Relaxed structures: LaSc2F3At6

In LaSc2F3At6, every F atom was replaced by H, Cl or Br. Each began in the structure of LaSc2F3At6, and the atoms and the lattice relaxed within its symmetry.

LaSc2F3At6 (Cm), relaxed in LDA (CP2K):
{"group": "Cm", "cell": {"a": 6.947, "b": 12.043, "c": 8.213, "beta": 106.34}, "sites": [["At", "2a", 0.1076, 0, 0.2798], ["At", "2a", 0.4207, 0.5, 0.7206], ["At", "4b", 0.0855, 0.3264, 0.2793], ["At", "4b", 0.4005, 0.1736, 0.7219], ["F", "2a", 0.3128, 0, 0.0002], ["F", "4b", 0.3441, 0.3233, 0.0005], ["La", "2a", 0.1672, 0.5, 0.0004], ["Sc", "4b", 0.1665, 0.1664, 0.0003]]}

LaSc2H3At6 (Cm), relaxed in rVV10 (our DFT code):
{"group": "Cm", "cell": {"a": 7.007, "b": 12.145, "c": 8.247, "beta": 106.4}, "sites": [["At", "2a", 0.2254, 0, 0.7205], ["At", "2a", 0.4126, 0, 0.2799], ["At", "4b", 0.2483, 0.3264, 0.7209], ["At", "4b", 0.4328, 0.3262, 0.2776], ["H", "2a", 0.0235, 0, 0.9998], ["H", "4b", 0.4875, 0.1779, 0.9993], ["La", "2a", 0.1661, 0.5, 0.9996], ["Sc", "4b", 0.1668, 0.1664, 0.9998]]}

LaSc2H3At6 (Cm), relaxed in BEEF-vdW (VASP):
{"group": "Cm", "cell": {"a": 7.043, "b": 12.22, "c": 8.751, "beta": 105.57}, "sites": [["At", "2a", 0.101, 0, 0.2613], ["At", "2a", 0.4264, 0.5, 0.7391], ["At", "4b", 0.0797, 0.3265, 0.2606], ["At", "4b", 0.4064, 0.1735, 0.7405], ["H", "2a", 0.3103, 0, 0.0003], ["H", "4b", 0.3463, 0.3227, 0.0005], ["La", "2a", 0.167, 0.5, 0.0005], ["Sc", "4b", 0.1661, 0.1663, 0.0004]]}

LaSc2H3At6 (Cm), relaxed in HSE06+D3(BJ) (our DFT code):
{"group": "Cm", "cell": {"a": 6.821, "b": 11.827, "c": 7.963, "beta": 106.57}, "sites": [["At", "2a", 0.2236, 0, 0.7179], ["At", "2a", 0.4132, 0, 0.2825], ["At", "4b", 0.2476, 0.3262, 0.7185], ["At", "4b", 0.4339, 0.3262, 0.28], ["H", "2a", 0.0222, 0, 0], ["H", "4b", 0.4881, 0.1773, 0.9992], ["La", "2a", 0.1661, 0.5, 0.9996], ["Sc", "4b", 0.167, 0.1664, 0.9998]]}

LaSc2H3At6 (Cm), relaxed in LDA (CP2K):
{"group": "Cm", "cell": {"a": 6.83, "b": 11.82, "c": 8.103, "beta": 106.24}, "sites": [["At", "2a", 0.2255, 0, 0.7245], ["At", "2a", 0.4099, 0, 0.2753], ["At", "4b", 0.2506, 0.3256, 0.7252], ["At", "4b", 0.4321, 0.3255, 0.2736], ["H", "2a", 0.0219, 0, 0.9994], ["H", "4b", 0.4879, 0.1775, 0.9994], ["La", "2a", 0.1661, 0.5, 0.9996], ["Sc", "4b", 0.1669, 0.1664, 0.9998]]}

LaSc2Br3At6 (Cm), relaxed in r2SCAN+D3(BJ) (our DFT code):
{"group": "Cm", "cell": {"a": 7.32, "b": 15.835, "c": 8.829, "beta": 112.86}, "sites": [["At", "2a", 0.08, 0, 0.3971], ["At", "2a", 0.2235, 0.5, 0.6981], ["At", "4b", 0.0276, 0.3703, 0.2628], ["At", "4b", 0.4145, 0.203, 0.711], ["Br", "2a", 0.2581, 0, 0.8807], ["Br", "4b", 0.4401, 0.3304, 0.0655], ["La", "2a", 0.2178, 0.5, 0.0571], ["Sc", "4b", 0.2289, 0.1773, 0.9467]]}

LaSc2Br3At6 (Cm), relaxed in rVV10 (our DFT code):
{"group": "Cm", "cell": {"a": 7.345, "b": 15.908, "c": 8.764, "beta": 113.12}, "sites": [["At", "2a", 0.1061, 0.5, 0.3048], ["At", "2a", 0.2417, 0, 0.5963], ["At", "4b", 0.3045, 0.3701, 0.7306], ["At", "4b", 0.4247, 0.297, 0.2981], ["Br", "2a", 0.0735, 0, 0.1214], ["Br", "4b", 0.3946, 0.1703, 0.9315], ["La", "2a", 0.1131, 0.5, 0.9396], ["Sc", "4b", 0.1081, 0.1759, 0.0562]]}

LaSc2Br3At6 (Cm), relaxed in BEEF-vdW (VASP):
{"group": "Cm", "cell": {"a": 7.478, "b": 16.251, "c": 9.307, "beta": 112.22}, "sites": [["At", "2a", 0.1116, 0.5, 0.2896], ["At", "2a", 0.2745, 0, 0.6189], ["At", "4b", 0.3084, 0.3699, 0.7504], ["At", "4b", 0.4132, 0.2966, 0.2739], ["Br", "2a", 0.0726, 0, 0.117], ["Br", "4b", 0.3909, 0.1686, 0.9384], ["La", "2a", 0.1182, 0.5, 0.9477], ["Sc", "4b", 0.0981, 0.1788, 0.0482]]}

LaSc2Br3At6 (Cm), relaxed in HSE06+D3(BJ) (our DFT code):
{"group": "Cm", "cell": {"a": 7.195, "b": 15.555, "c": 8.576, "beta": 113.43}, "sites": [["At", "2a", 0.1036, 0.5, 0.3041], ["At", "2a", 0.2405, 0, 0.595], ["At", "4b", 0.303, 0.3703, 0.7304], ["At", "4b", 0.4257, 0.2962, 0.2995], ["Br", "2a", 0.0735, 0, 0.1215], ["Br", "4b", 0.3945, 0.1709, 0.9302], ["La", "2a", 0.113, 0.5, 0.9397], ["Sc", "4b", 0.1107, 0.1761, 0.0573]]}

LaSc2Br3At6 (Cm), relaxed in LDA (CP2K):
{"group": "Cm", "cell": {"a": 7.169, "b": 15.479, "c": 8.697, "beta": 113.49}, "sites": [["At", "2a", 0.1032, 0.5, 0.3064], ["At", "2a", 0.2443, 0, 0.6019], ["At", "4b", 0.3063, 0.3733, 0.7364], ["At", "4b", 0.4188, 0.3001, 0.2872], ["Br", "2a", 0.076, 0, 0.1255], ["Br", "4b", 0.3942, 0.1718, 0.9291], ["La", "2a", 0.1148, 0.5, 0.9464], ["Sc", "4b", 0.1107, 0.1747, 0.0547]]}

LaSc2H3At6 (Cm), held on the lattice of LaSc2F3At6, relaxed in r2SCAN+D3(BJ) (our DFT code):
{"group": "Cm", "cell": {"a": 7.056, "b": 12.239, "c": 8.384, "beta": 106.26}, "sites": [["At", "2a", 0.1049, 0, 0.2686], ["At", "2a", 0.4257, 0.5, 0.7316], ["At", "4b", 0.0809, 0.3256, 0.2678], ["At", "4b", 0.4033, 0.1745, 0.7332], ["H", "2a", 0.3123, 0, 0.0002], ["H", "4b", 0.3458, 0.324, 0.0006], ["La", "2a", 0.1671, 0.5, 0.0005], ["Sc", "4b", 0.1659, 0.1662, 0.0004]]}

LaSc2H3At6 (Cm), held on the lattice of LaSc2F3At6, relaxed in rVV10 (our DFT code):
{"group": "Cm", "cell": {"a": 7.117, "b": 12.342, "c": 8.364, "beta": 106.45}, "sites": [["At", "2a", 0.2266, 0, 0.7257], ["At", "2a", 0.41, 0, 0.2743], ["At", "4b", 0.2503, 0.3259, 0.7263], ["At", "4b", 0.4316, 0.3258, 0.2725], ["H", "2a", 0.0224, 0, 0.9997], ["H", "4b", 0.4877, 0.1773, 0.9994], ["La", "2a", 0.1662, 0.5, 0.9996], ["Sc", "4b", 0.167, 0.1664, 0.9997]]}

LaSc2H3At6 (Cm), held on the lattice of LaSc2F3At6, relaxed in BEEF-vdW (VASP):
{"group": "Cm", "cell": {"a": 7.192, "b": 12.473, "c": 8.87, "beta": 105.66}, "sites": [["At", "2a", 0.2333, 0, 0.7452], ["At", "2a", 0.4032, 0, 0.2543], ["At", "4b", 0.2562, 0.3259, 0.7453], ["At", "4b", 0.4253, 0.3258, 0.2536], ["H", "2a", 0.0198, 0, 0.9998], ["H", "4b", 0.4897, 0.1767, 0.9995], ["La", "2a", 0.1665, 0.5, 0.9996], ["Sc", "4b", 0.1666, 0.1667, 0.9996]]}

LaSc2H3At6 (Cm), held on the lattice of LaSc2F3At6, relaxed in HSE06+D3(BJ) (our DFT code):
{"group": "Cm", "cell": {"a": 6.963, "b": 12.084, "c": 8.119, "beta": 106.63}, "sites": [["At", "2a", 0.225, 0, 0.7238], ["At", "2a", 0.4105, 0, 0.2761], ["At", "4b", 0.2507, 0.3255, 0.7259], ["At", "4b", 0.4328, 0.3254, 0.2729], ["H", "2a", 0.0213, 0, 0], ["H", "4b", 0.4857, 0.1747, 0.9993], ["La", "2a", 0.1659, 0.5, 0.9995], ["Sc", "4b", 0.1687, 0.1655, 0.9997]]}

LaSc2H3At6 (Cm), held on the lattice of LaSc2F3At6, relaxed in LDA (CP2K):
{"group": "Cm", "cell": {"a": 6.953, "b": 12.044, "c": 8.212, "beta": 106.36}, "sites": [["At", "2a", 0.1068, 0, 0.2698], ["At", "2a", 0.4271, 0.5, 0.7307], ["At", "4b", 0.0804, 0.3249, 0.2687], ["At", "4b", 0.4023, 0.1751, 0.7325], ["H", "2a", 0.3126, 0, 0.0003], ["H", "4b", 0.3458, 0.3243, 0.0004], ["La", "2a", 0.1672, 0.5, 0.0005], ["Sc", "4b", 0.1656, 0.166, 0.0004]]}
